Relaxed surfaces of ScGa2 (Imma)

Miller indices refer to the conventional cell with roughly a = 4.1 Å, b = 6.6 Å, c = 7.9 Å. A slab's termination, or an adsorbate's site, needn't be the most stable one. Unless it was free, the lattice is the bulk crystal's, which may come from another functional.

A (103) slab (20 Ga and 10 Sc atoms), relaxed in r2SCAN:
30
Lattice="6.6078 0 0 -3.3039 7.2729 0 0 0 24.5672" pbc="T T F"
Ga 0.293 2.496 7.711
Ga 3.011 2.496 7.711
Ga -2.982 7.2 7.803
Ga -0.321 7.2 7.803
Sc 1.652 5.047 7.853
Sc -1.652 4.717 8.233
Sc 4.956 1.338 9.54
Ga 0.23 3.557 10.08
Ga 3.073 3.557 10.08
Ga 0.214 6.078 10.089
Ga 3.09 6.078 10.089
Sc 1.652 1.025 10.406
Sc -1.652 4.865 12.057
Ga -0.281 2.291 12.204
Ga 3.585 2.291 12.204
Ga 0.281 7.106 12.364
Ga 3.022 7.106 12.364
Sc 1.652 4.532 12.51
Sc 1.652 1.099 14.162
Ga -0.214 3.32 14.478
Ga 3.518 3.32 14.478
Ga -0.23 5.84 14.487
Ga 3.534 5.84 14.487
Sc 4.956 0.786 15.028
Sc 1.652 4.68 16.334
Sc -1.652 4.35 16.714
Ga 0.321 2.197 16.764
Ga 2.982 2.197 16.764
Ga -3.011 6.901 16.856
Ga -0.293 6.901 16.856

A (112) slab (20 Ga and 10 Sc atoms), relaxed in r2SCAN:
30
Lattice="5.5355 0 0 -2.4459 7.3664 0 0 0 26.7198" pbc="T T F"
Ga 0.54 3.095 7.556
Ga 2.194 4.997 7.713
Sc 4.842 0.517 7.921
Ga 2.08 1.122 8.235
Sc -0.55 5.683 8.553
Ga 3.709 3.066 8.658
Ga 1.964 6.023 10.059
Ga 0.714 0.388 10.369
Sc 0.858 3.328 10.453
Ga 3.621 4.107 11.029
Sc 3.461 1.215 11.123
Ga -0.167 5.857 11.482
Ga 0.415 1.407 12.651
Ga 2.2 3.136 12.978
Sc 2.344 6.053 13.011
Sc -0.577 3.953 13.709
Ga -0.433 6.869 13.742
Ga 3.798 1.232 14.069
Ga 1.934 4.148 15.238
Sc 0.752 1.424 15.597
Ga -1.854 5.898 15.691
Sc 0.909 6.678 16.267
Ga 3.499 2.251 16.351
Ga -0.197 3.982 16.661
Ga -1.942 6.939 18.062
Sc 2.317 4.322 18.167
Ga 2.133 1.517 18.485
Sc -0.629 2.122 18.798
Ga -0.427 5.008 19.006
Ga 1.227 6.911 19.164

A (011) slab (12 Ga and 6 Sc atoms), relaxed in r2SCAN:
18
Lattice="4.0724 0 0 2.0362 5.1474 0 0 0 28.9785" pbc="T T F"
Ga 2.036 4.099 7.678
Ga 2.036 0.217 8.266
Sc 4.072 2.334 8.418
Ga 2.036 1.713 10.423
Sc 2.036 4.717 10.473
Ga 4.072 2.773 11.403
Ga 4.072 5.096 12.528
Ga 4.072 1.037 13.464
Sc 2.036 3.223 13.51
Sc 2.036 0.401 15.468
Ga 4.072 2.588 15.515
Ga 2.036 3.676 16.451
Ga 4.072 0.852 17.576
Sc 4.072 4.055 18.506
Ga 2.036 1.912 18.555
Sc 4.072 1.291 20.56
Ga 2.036 3.408 20.712
Ga 4.072 4.673 21.301

A (001) slab (16 Ga and 8 Sc atoms), relaxed in r2SCAN:
24
Lattice="4.0724 0 0 0 6.6078 0 0 0 29.7048" pbc="T T F"
Sc 0 4.956 7.701
Ga 2.036 0.349 8.138
Ga 2.036 2.955 8.138
Ga 0 0.334 9.704
Ga 0 2.97 9.704
Sc 2.036 4.956 10.48
Sc 2.036 1.652 11.339
Ga 0 3.596 12.184
Ga 0 6.315 12.184
Ga 2.036 3.579 13.605
Ga 2.036 6.332 13.605
Sc 0 1.652 14.466
Sc 0 4.956 15.239
Ga 2.036 0.276 16.1
Ga 2.036 3.028 16.1
Ga 0 0.293 17.521
Ga 0 3.011 17.521
Sc 2.036 4.956 18.366
Sc 2.036 1.652 19.225
Ga 0 3.638 20.001
Ga 0 6.274 20.001
Ga 2.036 3.653 21.566
Ga 2.036 6.259 21.566
Sc 0 1.652 22.004
